Relaxed crystal structures

GaAl3Te6 (P1), relaxed in r2SCAN+rVV10:
{"group": "P1", "cell": {"a": 7.257, "b": 7.319, "c": 7.234, "alpha": 80.85, "beta": 108.62, "gamma": 119.72}, "sites": [["Ga", "1a", 0.4167, 0.8333, 0], ["Al", "1a", 0.586, 0.1754, 0.499], ["Al", "1a", 0.7225, 0.5054, -0.0026], ["Al", "1a", 0.2201, 0.5029, 0.4974], ["Te", "1a", 0.4118, 0.1604, 0.1134], ["Te", "1a", 0.2561, 0.848, 0.6136], ["Te", "1a", 0.7902, 0.8398, 0.1386], ["Te", "1a", 0.9524, 0.1689, 0.6377], ["Te", "1a", 0.1002, 0.4841, 0.11], ["Te", "1a", 0.6189, 0.5236, 0.6097]]}

GaAl3Te6 (P1), relaxed in r2SCAN+rVV10:
{"group": "P1", "cell": {"a": 7.299, "b": 7.28, "c": 7.99, "alpha": 90.07, "beta": 116.01, "gamma": 119.85}, "sites": [["Ga", "1a", 0.667, 0.417, 0], ["Al", "1a", 0.6678, 0.2883, 0.4992], ["Al", "1a", 0.3452, 0.7851, 0.0057], ["Al", "1a", 0.3445, 0.5976, 0.5066], ["Te", "1a", 0.2476, 0.2283, 0.3598], ["Te", "1a", 0.2462, 0.0559, 0.8566], ["Te", "1a", 0.9415, 0.597, 0.3849], ["Te", "1a", 0.9419, 0.3841, 0.884], ["Te", "1a", 0.619, 0.9112, 0.3908], ["Te", "1a", 0.6213, 0.7474, 0.8915]]}

GaAl3Te6 (P21), relaxed in r2SCAN+rVV10:
{"group": "P2_1", "cell": {"a": 7.198, "b": 12.897, "c": 7.149, "beta": 89.37}, "sites": [["Ga", "2a", 0.9167, 0.153, 0.1188], ["Al", "2a", 0.0712, 0.3381, 0.8607], ["Al", "2a", 0.429, 0.3119, 0.136], ["Al", "2a", 0.583, 0.4954, 0.8798], ["Te", "2a", 0.9194, 0.1662, 0.762], ["Te", "2a", 0.0731, 0.3295, 0.235], ["Te", "2a", 0.0871, 0.0001, 0.2964], ["Te", "2a", 0.5789, 0.4838, 0.2363], ["Te", "2a", 0.4275, 0.3201, 0.7615], ["Te", "2a", 0.4138, 0.6499, 0.7055]]}

ScAl3Te6 (P-31c), relaxed in r2SCAN+rVV10:
{"group": "P-31c", "cell": {"a": 11.585, "c": 6.644}, "sites": [["Sc", "2c", "1/3", "2/3", 0.25], ["Al", "6h", 0.5079, 0.4921, 0.25], ["Te", "12i", 0.5648, 0.6993, 0.4857]]}

YGa3Te6 (P-31c), relaxed in r2SCAN+rVV10:
{"group": "P-31c", "cell": {"a": 11.743, "c": 6.704}, "sites": [["Y", "2c", "1/3", "2/3", 0.25], ["Ga", "6h", 0.5079, 0.4921, 0.25], ["Te", "12i", 0.5712, 0.6983, 0.4893]]}

Al3IrTe6 (P-31c), relaxed in r2SCAN+rVV10:
{"group": "P-31c", "cell": {"a": 11.456, "c": 6.616}, "sites": [["Ir", "2c", "1/3", "2/3", 0.25], ["Al", "6h", 0.5136, 0.4864, 0.25], ["Te", "12i", 0.5486, 0.6964, 0.4678]]}

Al3SbTe6 (P-31c), relaxed in r2SCAN+rVV10:
{"group": "P-31c", "cell": {"a": 12.101, "c": 6.628}, "sites": [["Sb", "2c", "1/3", "2/3", 0.25], ["Al", "6h", 0.5079, 0.4921, 0.25], ["Te", "12i", 0.5639, 0.6918, 0.4863]]}

InAl3Te6 (P1), relaxed in r2SCAN+rVV10:
{"group": "P1", "cell": {"a": 7.372, "b": 7.4, "c": 7.36, "alpha": 80.59, "beta": 109.38, "gamma": 119.94}, "sites": [["In", "1a", 0.4167, 0.8333, 0], ["Al", "1a", 0.5846, 0.1823, 0.4959], ["Al", "1a", 0.7244, 0.5066, -0.001], ["Al", "1a", 0.2146, 0.5005, 0.4947], ["Te", "1a", 0.4114, 0.1775, 0.1152], ["Te", "1a", 0.253, 0.8502, 0.5948], ["Te", "1a", 0.8103, 0.8405, 0.1446], ["Te", "1a", 0.9473, 0.1739, 0.636], ["Te", "1a", 0.0849, 0.4648, 0.1127], ["Te", "1a", 0.6119, 0.5213, 0.6135]]}

InAl3Te6 (P31), relaxed in r2SCAN:
{"group": "P3_1", "cell": {"a": 7.461, "c": 21.082}, "sites": [["In", "3a", 0.6696, 0.6683, 0.996], ["Al", "3a", -0.0257, 0.3387, -0.0011], ["Al", "3a", 0.6378, -0.0314, 0.1682], ["Al", "3a", -0.0032, 0.6566, 0.1655], ["Te", "3a", 0.3222, -0.0209, 0.1249], ["Te", "3a", -0.0178, 0.3066, 0.1256], ["Te", "3a", 0.6415, 0.6315, 0.1307], ["Te", "3a", 0.329, 0.3435, 0.2854], ["Te", "3a", 0.6989, -0.0049, 0.2937], ["Te", "3a", -0.0113, 0.6173, 0.2921]]}

InAl3Te6 (P32), relaxed in r2SCAN+rVV10:
{"group": "P3_2", "cell": {"a": 7.387, "c": 20.8}, "sites": [["In", "3a", 0.8687, 0.4644, 0], ["Al", "3a", 0.5481, 0.7723, -0.0025], ["Al", "3a", 0.2239, 0.786, 0.1661], ["Al", "3a", 0.5359, 0.4231, 0.1672], ["Te", "3a", 0.217, 0.1036, 0.1188], ["Te", "3a", 0.563, 0.7803, 0.1261], ["Te", "3a", 0.8863, 0.4228, 0.1346], ["Te", "3a", 0.9277, 0.1174, 0.2825], ["Te", "3a", 0.2078, 0.7856, 0.2938], ["Te", "3a", 0.5882, 0.4967, 0.2931]]}

BiAl3Te6 (P-31c), relaxed in r2SCAN:
{"group": "P-31c", "cell": {"a": 12.604, "c": 6.62}, "sites": [["Bi", "2c", "1/3", "2/3", 0.25], ["Al", "6h", 0.5068, 0.4932, 0.25], ["Te", "12i", 0.5592, 0.6842, 0.4866]]}

LaAl3Te6 (I422), relaxed in r2SCAN:
{"group": "I422", "cell": {"a": 8.199, "c": 20.207}, "sites": [["La", "4e", 0, 0, 0.3399], ["Al", "4c", 0, 0.5, 0], ["Al", "8f", 0, 0.5, 0.1654], ["Te", "8j", 0.1748, 0.6748, 0.25], ["Te", "16k", 0.8213, 0.6708, 0.0844]]}

GaAl3Te6 (Pm), relaxed in r2SCAN+rVV10:
{"group": "Pm", "cell": {"a": 7.216, "b": 12.696, "c": 7.492, "beta": 74.58}, "sites": [["Ga", "2c", 0.927, 0.153, 0.135], ["Al", "2c", 0.1128, 0.3462, 0.858], ["Al", "2c", 0.4273, 0.3461, 0.129], ["Al", "2c", 0.6125, 0.1536, 0.8573], ["Te", "1a", 0.0573, 0, 0.2863], ["Te", "1a", 0.4836, 0, 0.7063], ["Te", "1b", 0.9857, 0.5, 0.7062], ["Te", "1b", 0.5543, 0.5, 0.2808], ["Te", "2c", 0.0426, 0.3399, 0.2281], ["Te", "2c", 0.4975, 0.339, 0.7594], ["Te", "2c", 0.9967, 0.1603, 0.7631], ["Te", "2c", 0.541, 0.1603, 0.2271]]}
